Relaxed point defects in Cs2Th2Se5 (Cmc21)

Each is one defect in a periodic cell, named by the atoms that it adds and removes. Nearby atoms may have rearranged, and its site needn't be the most stable one. Unless it was free, the lattice is the bulk crystal's, which may come from another functional.

One Se vacancy (Cs12Se29Th12, charge +2), relaxed in r2SCAN+rVV10:
53
Lattice="-6.4414 -9.1114 0 6.4414 -9.1114 0 0 0 16.9535" pbc="T T T"
Th -2.185 -14.133 1.009
Th 2.187 -14.132 1.008
Th -0.004 -5.543 1.252
Se -4.344 -8.035 1.445
Se 4.335 -8.031 1.444
Se -0.003 -8.334 1.591
Se 0 -13.681 2.818
Se -2.106 -4.534 2.874
Se 2.104 -4.538 2.87
Cs -2.142 -10.708 3.67
Cs 2.15 -10.708 3.672
Cs 0.005 -1.539 3.66
Cs -2.142 -15.159 5.47
Cs 2.134 -15.159 5.469
Cs -0.004 -6.05 5.576
Se -4.291 -9.409 6.145
Se 4.306 -9.409 6.145
Se 0.007 -9.412 6.152
Se -2.152 -12.394 7.544
Se 2.155 -12.394 7.544
Se 0.002 -3.275 7.559
Th -2.142 -9.49 8.053
Th 2.156 -9.49 8.052
Th 0.006 -0.372 8.055
Se 0.006 -15.782 8.369
Se -2.154 -6.68 8.404
Se 2.163 -6.679 8.4
Th 0.002 -13.135 9.389
Th -2.146 -4.025 9.404
Th 2.151 -4.025 9.404
Se -4.285 -10.173 10.024
Se 0.009 -10.172 10.026
Se 4.301 -10.173 10.025
Se -2.138 -13.678 11.283
Se 2.144 -13.678 11.283
Se 0.002 -4.557 11.296
Cs -0.005 -16.687 11.901
Cs -2.153 -7.582 11.945
Cs 2.143 -7.583 11.947
Cs 0.006 -12.065 13.693
Cs -2.194 -3.143 13.747
Cs 2.204 -3.146 13.746
Se -4.35 -8.858 14.578
Se 4.342 -8.852 14.575
Se -0.005 -8.743 14.618
Se 0.001 -14.724 15.989
Se -2.03 -5.776 16.173
Se 2.027 -5.775 16.176
Th -0.003 -17.464 16.398
Th -2.188 -8.757 16.444
Th 2.18 -8.756 16.441
Se -2.283 -11.539 16.849
Se 2.278 -11.533 16.863

One Se vacancy (Cs12Se29Th12, charge +1, atomic moments summing to 0.3 μB), loosely relaxed in r2SCAN+rVV10:
53
Lattice="-6.4414 -9.1114 0 6.4414 -9.1114 0 0 0 16.9535" pbc="T T T"
Th -2.162 -14.157 0.98
Th 2.156 -14.154 0.984
Th -0.011 -5.196 1.018
Se -4.302 -8.034 1.529
Se 4.277 -8.032 1.536
Se -0.008 -8.05 1.554
Se -0.004 -13.675 2.837
Se -2.119 -4.497 2.824
Se 2.107 -4.501 2.815
Cs -2.118 -10.659 3.575
Cs 2.141 -10.664 3.58
Cs 0.007 -1.509 3.581
Cs -4.284 -6.062 5.433
Cs 4.27 -6.062 5.435
Cs -0.006 -6.052 5.459
Se -4.283 -9.443 6.116
Se 0.014 -9.425 6.117
Se 4.308 -9.441 6.118
Se -2.146 -12.428 7.569
Se 2.159 -12.427 7.567
Se 0.006 -3.314 7.563
Th -2.133 -9.51 8.026
Th 2.157 -9.51 8.027
Th 0.012 -0.401 8.028
Se 0.008 -15.811 8.387
Se -2.144 -6.7 8.396
Se 2.161 -6.7 8.399
Th 0.008 -13.164 9.421
Th -2.133 -4.05 9.428
Th 2.144 -4.05 9.427
Se -4.276 -10.183 10.002
Se 0.014 -10.185 9.997
Se 4.304 -10.183 10.002
Se -2.14 -13.675 11.306
Se 2.154 -13.674 11.309
Se 0.006 -4.581 11.319
Cs -0.009 -16.71 11.97
Cs -2.17 -7.605 11.977
Cs 2.154 -7.606 11.98
Cs -4.258 -12.188 13.79
Cs -2.156 -3.078 13.799
Cs 0.011 -12.161 13.85
Se -0.009 -8.786 14.625
Se 4.327 -8.829 14.649
Se -4.35 -8.83 14.657
Se -0.002 -14.89 16.061
Se -2.132 -5.776 16.066
Se 2.117 -5.775 16.065
Th -0.014 -17.702 16.538
Th -2.153 -8.713 16.506
Th 2.139 -8.713 16.503
Se -2.195 -11.518 16.882
Se 2.18 -11.519 16.885

One Cs vacancy (Cs11Se30Th12, charge -1), relaxed in r2SCAN+rVV10:
53
Lattice="-6.4414 -9.1114 0 6.4414 -9.1114 0 0 0 16.9535" pbc="T T T"
Th -2.139 -14.199 0.928
Th 2.146 -14.194 0.929
Th 0.002 -5.057 0.986
Se 0.001 -8.066 1.501
Se -4.269 -8.036 1.488
Se 4.262 -8.039 1.499
Se 0.002 -13.653 2.808
Se -2.177 -4.67 2.826
Se 2.181 -4.666 2.823
Cs -2.37 -10.676 3.508
Cs 2.387 -10.674 3.505
Cs -2.109 -15.168 5.417
Cs 2.105 -15.167 5.416
Cs -0.002 -6.011 5.434
Se 0.007 -9.442 6.098
Se -4.284 -9.408 6.155
Se 4.3 -9.41 6.155
Se -2.148 -12.416 7.59
Se 2.15 -12.415 7.593
Se 0.002 -3.308 7.618
Th -2.137 -9.485 8.014
Th 2.151 -9.483 8.013
Th 0.007 -0.39 8.006
Se 0.004 -15.793 8.432
Se -2.134 -6.671 8.427
Se 2.145 -6.671 8.429
Th 0 -13.14 9.447
Th -2.143 -4.018 9.458
Th 2.149 -4.018 9.458
Se -4.278 -10.157 10.01
Se 0.01 -10.161 10.005
Se 4.294 -10.157 10.009
Se -2.141 -13.647 11.336
Se 2.146 -13.647 11.333
Se 0.003 -4.539 11.341
Cs -0.003 -16.695 12.028
Cs -2.165 -7.567 12.024
Cs 2.162 -7.564 12.022
Cs 0.007 -12.179 13.918
Cs 2.155 -3.05 13.905
Cs -2.143 -3.049 13.906
Se -4.317 -8.795 14.618
Se 0.002 -8.799 14.57
Se 4.312 -8.795 14.612
Se 0.006 -14.954 16.025
Se -2.125 -5.801 16.029
Se 2.131 -5.802 16.029
Th -2.14 -8.715 16.49
Th 2.145 -8.714 16.492
Th -0.007 -17.876 16.573
Se 2.151 -11.534 16.85
Se -0.002 -2.455 16.846
Se -2.151 -11.535 16.853

One Th vacancy (Cs12Se30Th11, charge -4), relaxed in r2SCAN+rVV10:
53
Lattice="-6.4414 -9.1114 0 6.4414 -9.1114 0 0 0 16.9535" pbc="T T T"
Se -2.156 -11.57 0.017
Se 2.16 -11.57 0.023
Th 0.001 -5.061 0.923
Th -2.134 -14.284 1.001
Th 2.132 -14.285 1.005
Se -0.014 -8.072 1.544
Se -3.954 -7.914 1.867
Se 3.918 -7.905 1.883
Cs -0.017 -1.118 2.747
Se -2.12 -4.402 2.88
Se 2.116 -4.395 2.878
Se -0.005 -13.679 2.972
Cs -2.115 -10.664 3.447
Cs 2.121 -10.672 3.454
Cs 0 -6.04 5.22
Cs -4.22 -6.118 5.268
Cs 4.208 -6.115 5.269
Se -4.304 -9.495 6.102
Se 4.32 -9.493 6.103
Se 0.007 -9.417 6.118
Se -2.132 -12.463 7.54
Se 2.138 -12.463 7.539
Se 0.003 -3.353 7.559
Th -2.156 -9.532 7.983
Th 2.17 -9.532 7.984
Th 0.008 -0.418 8.004
Se 0.007 -15.83 8.387
Se -2.132 -6.714 8.376
Se 2.148 -6.715 8.382
Th 0.004 -13.196 9.428
Th -2.148 -4.05 9.41
Th 2.155 -4.049 9.411
Se -4.27 -10.201 9.939
Se 0.008 -10.2 9.938
Se 4.288 -10.201 9.938
Se -2.147 -13.627 11.288
Se 2.154 -13.629 11.287
Se 0.003 -4.488 11.273
Cs -2.033 -7.575 12.058
Cs 2.018 -7.573 12.062
Cs -0.016 -16.366 12.895
Cs -2.137 -3.096 14.023
Cs 2.152 -3.093 14.022
Cs 0.013 -12.099 14.127
Se -3.965 -8.934 14.388
Se 3.94 -8.944 14.393
Se -0.011 -8.74 14.693
Se -2.218 -5.825 16.06
Se 2.217 -5.828 16.052
Se -0.001 -14.923 16.164
Th -2.265 -8.737 16.542
Th 2.24 -8.735 16.547
Se 0.006 -2.668 16.643

One Th vacancy (Cs12Se30Th11, charge -3, atomic moments summing to 0.6 μB), relaxed in r2SCAN+rVV10:
53
Lattice="-6.4414 -9.1114 0 6.4414 -9.1114 0 0 0 16.9535" pbc="T T T"
Th -2.125 -14.296 0.983
Th 2.123 -14.298 0.985
Th 0.001 -5.192 1.029
Se -0.012 -8.113 1.552
Se -3.953 -7.909 1.84
Se 3.919 -7.899 1.859
Se -0.003 -13.669 2.931
Se -2.106 -4.412 2.863
Se 2.101 -4.4 2.861
Cs -0.013 -1.071 2.952
Cs -2.12 -10.675 3.466
Cs 2.127 -10.683 3.472
Cs -4.234 -6.109 5.298
Cs 4.221 -6.106 5.297
Cs 0 -6.038 5.304
Se -4.312 -9.491 6.105
Se 4.327 -9.489 6.108
Se 0.007 -9.417 6.122
Se -2.132 -12.463 7.539
Se 2.138 -12.463 7.538
Se 0.002 -3.346 7.562
Th -2.157 -9.535 7.985
Th 2.17 -9.535 7.988
Th 0.008 -0.417 8.021
Se 0.007 -15.832 8.408
Se -2.139 -6.717 8.373
Se 2.154 -6.717 8.377
Th 0.004 -13.19 9.425
Th -2.148 -4.055 9.403
Th 2.154 -4.054 9.403
Se -4.268 -10.206 9.95
Se 0.007 -10.2 9.939
Se 4.286 -10.205 9.95
Se -2.15 -13.622 11.288
Se 2.157 -13.623 11.289
Se 0.003 -4.526 11.266
Cs -2.058 -7.604 12.029
Cs 2.041 -7.603 12.031
Cs -0.011 -16.364 12.778
Cs -2.129 -3.075 13.922
Cs 2.142 -3.084 13.925
Cs 0.011 -12.101 14.078
Se -4.025 -8.919 14.42
Se 4.003 -8.915 14.426
Se -0.009 -8.751 14.696
Se -0.001 -14.905 16.134
Se -2.151 -5.788 16.069
Se 2.15 -5.79 16.066
Th -2.276 -8.734 16.517
Th 2.256 -8.731 16.525
Se -0.007 -2.585 16.726
Se -2.266 -11.573 16.941
Se 2.277 -11.573 16.945

One interstitial Se atom (Cs12Se31Th12, charge -2), relaxed in r2SCAN+rVV10:
55
Lattice="-6.4414 -9.1114 0 6.4414 -9.1114 0 0 0 16.9535" pbc="T T T"
Se 2.142 -11.583 0.059
Th 2.142 -14.313 0.917
Th -2.259 -14.352 1.09
Th 0.11 -5.24 1.091
Se -0.414 -8.298 1.414
Se 4.698 -8.294 1.411
Se -4.301 -8.172 1.35
Se 2.142 -6.985 2.439
Se 2.15 -3.803 2.694
Se 0.009 -13.772 2.867
Se -2.162 -4.66 2.863
Cs -0.103 -1.42 3.447
Cs -2.047 -10.528 3.452
Cs 2.147 -10.698 3.552
Cs 0.116 -5.948 5.343
Cs 4.167 -5.948 5.341
Cs 2.142 -15.124 5.399
Se -4.288 -9.398 6.102
Se 0.02 -9.348 6.136
Se 4.288 -9.347 6.135
Se -2.149 -12.365 7.577
Se 2.148 -12.358 7.569
Se 0.007 -3.254 7.58
Th -2.144 -9.442 7.996
Th 2.155 -9.427 8.039
Th 0.009 -0.33 7.996
Se -0.011 -15.743 8.396
Se -2.124 -6.631 8.392
Se 2.155 -6.629 8.467
Th 0.002 -13.092 9.43
Th -2.146 -3.981 9.43
Th 2.152 -3.963 9.45
Se -4.287 -10.098 9.97
Se 0.001 -10.118 9.982
Se 4.311 -10.12 9.984
Se -2.132 -13.567 11.312
Se 2.149 -13.632 11.284
Se -0.009 -4.459 11.308
Cs -0.129 -16.633 12.036
Cs -2.032 -7.526 12.033
Cs 2.144 -7.469 12.182
Cs 0.081 -12.23 14.015
Cs 4.223 -12.237 14.015
Cs 2.152 -3.174 13.957
Se -4.3 -8.89 14.289
Se 0.124 -8.869 14.612
Se 4.154 -8.88 14.616
Se 2.151 -5.886 15.972
Se -0.04 -15.002 16.052
Se -2.109 -5.889 16.062
Th 0.035 -17.984 16.277
Th -2.192 -8.874 16.279
Se -2.13 -11.672 16.773
Th 2.138 -8.701 16.824
Se -0.024 -2.564 16.77

One interstitial Se atom (Cs12Se31Th12, charge -1, atomic moments summing to 0.6 μB), relaxed in r2SCAN+rVV10:
55
Lattice="-6.4414 -9.1114 0 6.4414 -9.1114 0 0 0 16.9535" pbc="T T T"
Th 2.146 -14.334 0.935
Th -2.243 -14.351 1.051
Th 0.095 -5.236 1.052
Se -0.128 -8.329 1.355
Se 4.414 -8.331 1.356
Se -4.301 -8.199 1.4
Se 2.151 -3.664 2.481
Se 0.003 -13.785 2.837
Se 2.143 -6.47 2.834
Se -2.154 -4.671 2.837
Cs 2.147 -10.649 3.508
Cs -2 -10.479 3.48
Cs -0.15 -1.373 3.477
Cs 2.144 -15.107 5.432
Cs -2.113 -15.05 5.517
Cs -0.043 -5.94 5.519
Se -4.289 -9.393 6.102
Se 0.02 -9.347 6.142
Se 4.287 -9.346 6.141
Se 2.147 -12.353 7.58
Se -2.147 -12.343 7.605
Se 0.003 -3.232 7.608
Th -2.147 -9.432 8.01
Th 2.153 -9.428 8.034
Th 0.011 -0.32 8.01
Se 0.015 -15.739 8.426
Se -2.152 -6.628 8.425
Se 2.153 -6.622 8.441
Th 0.005 -13.081 9.446
Th -2.151 -3.97 9.446
Th 2.151 -3.966 9.459
Se -4.287 -10.101 9.984
Se 0.003 -10.109 9.987
Se 4.307 -10.11 9.987
Se -2.138 -13.61 11.313
Se 2.148 -13.625 11.304
Se -0.005 -4.499 11.31
Cs -0.044 -16.653 12.003
Cs -2.116 -7.541 12.003
Cs 2.142 -7.536 12.042
Cs 0.023 -12.302 13.97
Cs -2.169 -3.193 13.962
Cs 2.152 -3.19 13.962
Se -4.299 -8.906 14.403
Se 0.033 -8.911 14.498
Se 4.249 -8.914 14.498
Se 2.149 -5.938 15.998
Se -0.048 -15.044 16.082
Se -2.1 -5.931 16.085
Th 0.02 -18 16.347
Th -2.175 -8.889 16.348
Th 2.142 -8.845 16.471
Se -2.093 -11.676 16.794
Se -0.057 -2.565 16.796
Se 2.142 -11.66 16.89

One interstitial Cs atom (Cs13Se30Th12, charge +1), relaxed in r2SCAN+rVV10:
55
Lattice="-6.4414 -9.1114 0 6.4414 -9.1114 0 0 0 16.9535" pbc="T T T"
Se 2.143 -11.576 0.057
Th 2.146 -14.287 0.889
Th -2.149 -14.22 0.868
Th -0.004 -5.109 0.869
Se -4.304 -8.14 1.439
Se -0.05 -8.105 1.401
Se 4.33 -8.106 1.401
Se -0.02 -13.868 2.788
Se -2.131 -4.761 2.79
Se 2.145 -4.595 2.8
Cs -2.145 -10.637 3.492
Cs 0.007 -1.525 3.492
Cs 2.144 -7.821 3.94
Cs 2.154 -11.395 3.998
Cs -4.3 -6.114 5.468
Cs -1.845 -14.932 5.629
Cs -0.31 -5.824 5.631
Se -4.289 -9.433 6.146
Se 4.323 -9.343 6.147
Se -0.021 -9.348 6.151
Se -2.128 -12.303 7.643
Se 2.144 -12.349 7.584
Se -0.02 -3.193 7.643
Th -2.167 -9.412 8.082
Th 2.152 -9.413 8.07
Th 0.026 -0.3 8.079
Se 2.149 -6.584 8.294
Se 0.067 -15.72 8.485
Se -2.209 -6.61 8.486
Th 0.009 -13.052 9.495
Th 2.149 -3.965 9.453
Th -2.159 -3.94 9.492
Se -4.292 -10.107 10.042
Se 0.014 -10.074 10.017
Se 4.293 -10.073 10.017
Se -2.15 -13.619 11.315
Se 0.004 -4.505 11.31
Se 2.147 -13.573 11.351
Cs -0.009 -16.6 12.037
Cs -2.156 -7.487 12.04
Cs 2.139 -7.517 12.005
Cs 0.007 -12.19 13.913
Cs -2.143 -3.079 13.913
Cs 2.152 -3.101 13.893
Se -4.302 -8.849 14.506
Se 0.001 -8.836 14.542
Se 4.277 -8.837 14.54
Se 0 -14.966 15.975
Se -2.15 -5.854 15.974
Se 2.145 -5.872 15.998
Th 0.011 -17.888 16.399
Th -2.173 -8.776 16.4
Th 2.14 -8.808 16.433
Se -2.146 -11.572 16.848
Se -0.01 -2.46 16.849

One interstitial Th atom (Cs12Se30Th13, charge +4), loosely relaxed in r2SCAN+rVV10:
55
Lattice="-6.4414 -9.1114 0 6.4414 -9.1114 0 0 0 16.9535" pbc="T T T"
Th -2.078 -14.039 0.923
Th -0.07 -4.925 0.923
Th 2.146 -14.027 0.964
Se -4.304 -7.891 1.578
Se -0.015 -7.865 1.564
Se 4.294 -7.869 1.571
Se -0.002 -13.476 2.844
Se -2.147 -4.368 2.844
Se 2.148 -4.428 3.163
Cs -1.952 -10.383 3.288
Cs -0.178 -1.272 3.288
Cs 2.157 -10.554 3.459
Cs -1.642 -15.643 5.004
Cs -0.498 -6.525 5.011
Cs -4.292 -6.097 5.309
Th 2.154 -3.79 5.9
Se -4.284 -9.942 6.065
Se -0.018 -9.645 6.206
Se 4.327 -9.647 6.212
Se 2.157 -6.283 7.541
Se -2.055 -12.524 7.566
Se 2.15 -12.452 7.612
Se -0.085 -3.418 7.551
Th 2.151 -9.544 8.005
Th -2.103 -9.569 8.12
Th -0.027 -0.461 8.121
Se 0.055 -15.895 8.356
Se -2.183 -6.78 8.354
Th 0.077 -13.264 9.499
Th -2.213 -4.149 9.496
Th 2.155 -4.156 9.656
Se -4.285 -10.35 10.014
Se 0.039 -10.243 9.992
Se 4.273 -10.244 9.992
Se -2.115 -13.8 11.319
Se -0.02 -4.685 11.314
Se 2.153 -13.726 11.362
Cs 0.013 -16.758 12.085
Cs 2.14 -7.693 12.105
Cs -2.169 -7.642 12.085
Cs 0.003 -12.034 13.942
Cs 4.305 -12.033 13.94
Cs -4.288 -12.084 13.967
Se -4.303 -8.689 14.651
Se -0.004 -8.659 14.669
Se 4.283 -8.659 14.667
Se 0.002 -14.776 16.057
Se -2.149 -5.664 16.058
Se 2.146 -5.653 16.155
Th 0.001 -17.695 16.531
Th -2.165 -8.583 16.53
Th 2.143 -8.589 16.563
Se -2.19 -11.415 16.884
Se 2.142 -11.397 16.891
Se 0.033 -2.303 16.88

One interstitial Th atom (Cs12Se30Th13, charge +3, atomic moments summing to 0.6 μB), relaxed in r2SCAN+rVV10:
55
Lattice="-6.4414 -9.1114 0 6.4414 -9.1114 0 0 0 16.9535" pbc="T T T"
Th -2.1 -14.046 0.964
Th 2.147 -14.042 0.959
Th -0.049 -4.935 0.963
Se -4.303 -7.909 1.567
Se -0.015 -7.887 1.574
Se 4.293 -7.888 1.577
Se 0.012 -13.488 2.848
Se -2.16 -4.378 2.848
Se 2.146 -4.451 3.172
Cs -1.967 -10.401 3.318
Cs -0.161 -1.291 3.319
Cs 2.158 -10.556 3.48
Cs -1.656 -15.598 5.053
Cs -0.486 -6.483 5.058
Cs -4.293 -6.076 5.368
Th 2.154 -3.78 6.001
Se -4.285 -9.914 6.072
Se -0.009 -9.616 6.183
Se 4.321 -9.616 6.189
Se -1.946 -12.527 7.517
Se 2.152 -6.356 7.547
Se -0.195 -3.419 7.504
Se 2.15 -12.43 7.622
Th 2.152 -9.527 7.999
Th -2.096 -9.584 8.114
Th -0.032 -0.475 8.117
Se 0.054 -15.907 8.37
Se -2.184 -6.795 8.37
Th 0.056 -13.255 9.507
Th -2.192 -4.142 9.503
Th 2.154 -4.125 9.524
Se -4.283 -10.311 10
Se 0.044 -10.217 10.002
Se 4.268 -10.219 10.001
Se -2.129 -13.794 11.304
Se -0.008 -4.679 11.301
Se 2.154 -13.722 11.377
Cs 0.005 -16.739 12.057
Cs -2.161 -7.624 12.057
Cs 2.141 -7.639 12.061
Cs -4.288 -12.113 13.906
Cs -0.014 -12.057 13.914
Cs 4.323 -12.056 13.913
Se -4.302 -8.7 14.643
Se 0.001 -8.671 14.658
Se 4.278 -8.67 14.657
Se -0.02 -14.782 16.076
Se -2.128 -5.671 16.075
Se 2.147 -5.659 16.16
Th -0.004 -17.705 16.524
Th -2.158 -8.593 16.524
Th 2.141 -8.596 16.559
Se -2.191 -11.425 16.893
Se 2.143 -11.406 16.887
Se 0.033 -2.314 16.89

Se in place of one Cs atom (Cs11Se31Th12, charge +1), loosely relaxed in r2SCAN+rVV10:
54
Lattice="-6.4414 -9.1114 0 6.4414 -9.1114 0 0 0 16.9535" pbc="T T T"
Th -2.124 -14.163 0.864
Th 2.167 -14.164 0.863
Th 0.019 -5.089 0.95
Se 0.019 -8.077 1.457
Se -4.263 -8.037 1.494
Se 4.293 -8.036 1.493
Se -2.154 -4.493 2.728
Se 2.191 -4.471 2.715
Se 0.021 -13.654 2.774
Cs -2.068 -10.605 3.473
Cs 2.118 -10.607 3.459
Cs 0.016 -1.63 3.499
Cs -4.108 -6.109 5.136
Cs 4.12 -6.088 5.104
Se 4.254 -9.472 6.139
Se -4.229 -9.468 6.153
Se 0.048 -8.529 6.242
Se 2.016 -12.314 7.42
Se -0.003 -3.38 7.385
Se -2.058 -12.222 7.472
Th 0.007 -0.517 7.937
Th 2.205 -9.484 8.135
Th -2.186 -9.31 8.169
Se 0.172 -7.076 8.199
Se -0.614 -15.846 8.502
Se 3.296 -6.755 8.522
Se -3.428 -6.767 8.636
Th -2.217 -4.177 9.182
Th 2.194 -4.012 9.222
Th -0.014 -13.022 9.429
Se 4.348 -10.361 9.933
Se -4.357 -10.283 9.975
Se -0.004 -10.189 10.051
Se 0.015 -4.933 10.885
Se -2.202 -13.472 11.225
Se 2.177 -13.423 11.228
Cs 0.041 -16.502 12.135
Cs -2.226 -7.51 12.126
Cs 2.251 -7.541 12.087
Cs -2.009 -3.069 13.814
Cs 2.058 -3.073 13.839
Cs 0.007 -12.126 13.899
Se 0.018 -8.769 14.536
Se -4.305 -8.836 14.576
Se 4.341 -8.826 14.566
Se 0.023 -14.939 15.958
Se -2.109 -5.803 15.97
Se 2.152 -5.805 15.974
Th 2.167 -8.715 16.447
Th 0.016 -17.86 16.514
Th -2.129 -8.713 16.453
Se -2.13 -11.519 16.789
Se 2.171 -11.521 16.782
Se 0.012 -2.434 16.845

Se in place of one Cs atom (Cs11Se31Th12, charge -1), loosely relaxed in r2SCAN+rVV10:
54
Lattice="-6.4414 -9.1114 0 6.4414 -9.1114 0 0 0 16.9535" pbc="T T T"
Th -2.147 -14.14 0.926
Th 2.135 -14.144 0.924
Th -0.004 -5.066 0.971
Se -0.014 -8.049 1.446
Se -4.306 -8.01 1.471
Se 4.279 -8.009 1.47
Se -0.005 -13.652 2.818
Se -2.169 -4.511 2.764
Se 2.159 -4.508 2.767
Cs -2.254 -10.535 3.372
Cs 2.262 -10.541 3.381
Cs 0.004 -1.637 3.626
Cs 4.006 -5.98 5.445
Cs -3.992 -5.98 5.453
Se 0 -10.258 6.005
Se -4.26 -9.378 6.09
Se 4.283 -9.375 6.084
Se 0.027 -7.915 6.407
Se -2.175 -12.385 7.62
Se 2.189 -12.388 7.615
Se 0.002 -3.296 7.574
Th -2.078 -9.397 7.962
Th 2.108 -9.406 7.96
Th 0.009 -0.352 7.982
Se 0.011 -15.752 8.356
Se -2.336 -6.644 8.663
Se 2.356 -6.644 8.65
Th 0.009 -13.105 9.42
Th -2.135 -3.968 9.467
Th 2.142 -3.972 9.463
Se -4.253 -10.074 9.934
Se 4.279 -10.074 9.944
Se 0.013 -10.095 9.964
Se -2.113 -13.539 11.352
Se 2.126 -13.539 11.358
Se 0.003 -4.472 11.374
Cs -0.013 -16.628 11.944
Cs -2.178 -7.49 12.047
Cs 2.151 -7.502 12.036
Cs -4.296 -12.126 13.891
Cs 0.005 -12.127 13.873
Cs 4.304 -12.12 13.894
Se -4.331 -8.756 14.564
Se -0.012 -8.758 14.555
Se 4.303 -8.753 14.566
Se -0.006 -14.889 16.011
Se -2.142 -5.765 16.016
Se 2.133 -5.766 16.018
Th -2.165 -8.678 16.44
Th 2.14 -8.679 16.442
Th -0.012 -17.814 16.487
Se -2.145 -11.494 16.801
Se 2.131 -11.495 16.803
Se -0.012 -2.392 16.894

Se in place of one Cs atom (Cs11Se31Th12, charge -3), relaxed in r2SCAN+rVV10:
54
Lattice="-6.4414 -9.1114 0 6.4414 -9.1114 0 0 0 16.9535" pbc="T T T"
Th -2.145 -14.18 0.908
Th 2.128 -14.18 0.921
Th -0.011 -4.391 0.988
Se -4.217 -7.955 1.61
Se -0.011 -7.931 1.584
Se 4.192 -7.95 1.623
Se -0.031 -1.799 2.21
Se -0.013 -13.569 2.839
Se -2.253 -4.759 2.874
Se 2.231 -4.757 2.862
Cs -2.575 -10.709 3.462
Cs 2.569 -10.7 3.457
Cs -2.08 -15.218 5.311
Cs 2.047 -15.211 5.316
Cs -0.011 -6.056 5.273
Se 0.014 -9.496 6.137
Se -4.291 -9.414 6.239
Se 4.32 -9.425 6.233
Se -2.167 -12.461 7.593
Se 2.184 -12.462 7.594
Se 0.009 -3.353 7.644
Th -2.122 -9.524 8.047
Th 2.153 -9.525 8.044
Th 0.011 -0.426 8.078
Se 0.004 -15.841 8.461
Se -2.097 -6.721 8.477
Se 2.123 -6.721 8.472
Th 0.009 -13.185 9.429
Th -2.132 -4.07 9.491
Th 2.15 -4.071 9.491
Se 0.018 -10.215 10.031
Se -4.254 -10.203 10.054
Se 4.283 -10.201 10.058
Se 2.112 -13.75 11.301
Se -2.095 -13.748 11.301
Se 0.009 -4.488 11.385
Cs -2.175 -7.525 12.197
Cs 2.167 -7.521 12.203
Cs -0.009 -16.749 12.277
Cs -3.878 -12.009 13.781
Cs 3.899 -12.012 13.783
Cs 0.009 -12.243 14.101
Se -0.008 -8.837 14.614
Se 4.289 -8.752 14.79
Se -4.304 -8.749 14.779
Se 0.011 -2.617 15.742
Se 2.104 -5.671 16.04
Se -0.006 -15.067 16.103
Se -2.113 -5.666 16.06
Th -2.124 -8.567 16.613
Th 2.105 -8.568 16.621
Se -2.197 -11.451 16.925
Se 2.187 -11.457 16.919
Th -0.008 -0.03 16.912

Se in place of one Cs atom (Cs11Se31Th12, charge -2, atomic moments summing to 0.6 μB), relaxed in r2SCAN+rVV10:
54
Lattice="-6.4414 -9.1114 0 6.4414 -9.1114 0 0 0 16.9535" pbc="T T T"
Th -2.144 -14.166 0.923
Th 2.132 -14.166 0.93
Th -0.013 -4.79 1.004
Se -0.011 -7.916 1.526
Se -4.229 -7.948 1.558
Se 4.209 -7.946 1.566
Se -0.026 -1.916 1.891
Se -0.008 -13.607 2.818
Se -2.237 -4.828 2.888
Se 2.216 -4.831 2.875
Cs -2.774 -10.723 3.475
Cs 2.728 -10.715 3.484
Cs -2.087 -15.184 5.413
Cs 2.066 -15.177 5.419
Cs -0.008 -6.057 5.406
Se 0.016 -9.485 6.157
Se -4.297 -9.384 6.267
Se 4.326 -9.396 6.262
Se -2.157 -12.429 7.62
Se 2.174 -12.429 7.622
Se 0.008 -3.316 7.656
Th -2.116 -9.5 8.067
Th 2.147 -9.5 8.067
Th 0.013 -0.396 8.114
Se 0.007 -15.809 8.496
Se -2.116 -6.692 8.486
Se 2.14 -6.691 8.485
Th 0.009 -13.152 9.457
Th -2.135 -4.044 9.496
Th 2.153 -4.043 9.495
Se -4.253 -10.184 10.085
Se 0.017 -10.184 10.071
Se 4.285 -10.184 10.087
Se -2.105 -13.708 11.33
Se 2.122 -13.712 11.331
Se 0.008 -4.503 11.393
Cs -2.172 -7.526 12.133
Cs 2.167 -7.517 12.143
Cs -0.006 -16.697 12.177
Cs -4.017 -12.059 13.795
Cs 4.031 -12.062 13.797
Cs 0.005 -12.209 14.013
Se -0.007 -8.814 14.605
Se -4.319 -8.756 14.72
Se 4.307 -8.759 14.733
Se -2.138 -5.719 16.029
Se 2.13 -5.721 16.018
Se -0.006 -15.019 16.081
Se 0.012 -2.615 16.068
Th -2.136 -8.616 16.562
Th 2.119 -8.615 16.571
Th -0.004 -18.03 16.777
Se -2.185 -11.466 16.908
Se 2.171 -11.47 16.905

Se in place of one Th atom (Cs12Se31Th11, charge +2), loosely relaxed in r2SCAN+rVV10:
54
Lattice="-6.4414 -9.1114 0 6.4414 -9.1114 0 0 0 16.9535" pbc="T T T"
Se 3.026 -11.585 0.081
Se -1.025 -2.437 0.101
Th -2.235 -14.165 1.035
Th -0.108 -5.17 1.005
Th 2.189 -14.444 1.079
Se -4.255 -8.145 1.481
Se 0.005 -8.132 1.543
Se 4.225 -7.901 1.571
Se 2.019 -4.353 2.744
Se 0.024 -13.635 2.757
Se -2.176 -4.821 2.927
Cs -0.04 -1.292 3.468
Cs -2.125 -10.636 3.634
Cs 2.224 -10.81 3.746
Cs 4.243 -6.053 5.434
Cs 2.074 -15.216 5.537
Cs 0.064 -6.066 5.509
Se -4.286 -9.467 6.162
Se 0.023 -9.435 6.166
Se 4.309 -9.416 6.17
Se -2.145 -12.427 7.563
Se 2.159 -12.419 7.566
Se 0.008 -3.312 7.582
Th -2.133 -9.518 8.061
Th 2.16 -9.507 8.075
Th 0.012 -0.407 8.059
Se -0.024 -15.814 8.396
Se -2.138 -6.715 8.425
Se 2.17 -6.703 8.435
Th 0.004 -13.167 9.404
Th -2.135 -4.064 9.414
Th 2.156 -4.05 9.425
Se 0.015 -10.199 10.048
Se -4.276 -10.19 10.051
Se 4.31 -10.201 10.053
Se -2.136 -13.686 11.315
Se 2.158 -13.722 11.289
Se 0.013 -4.623 11.306
Cs 0.029 -16.675 11.88
Cs -2.149 -7.589 12.026
Cs 2.187 -7.573 11.983
Cs -2.105 -2.988 13.635
Cs 0.053 -12.184 13.673
Cs 2.125 -3.092 13.758
Se 0.118 -8.901 14.716
Se 4.52 -8.651 14.717
Se -4.626 -8.87 14.786
Se -0.031 -14.933 15.985
Se -2.2 -5.918 16.01
Se 2.076 -5.77 16.071
Se -0.041 -17.368 16.202
Th -2.126 -8.788 16.549
Th 2.228 -8.607 16.623
Se -2.022 -11.627 16.706
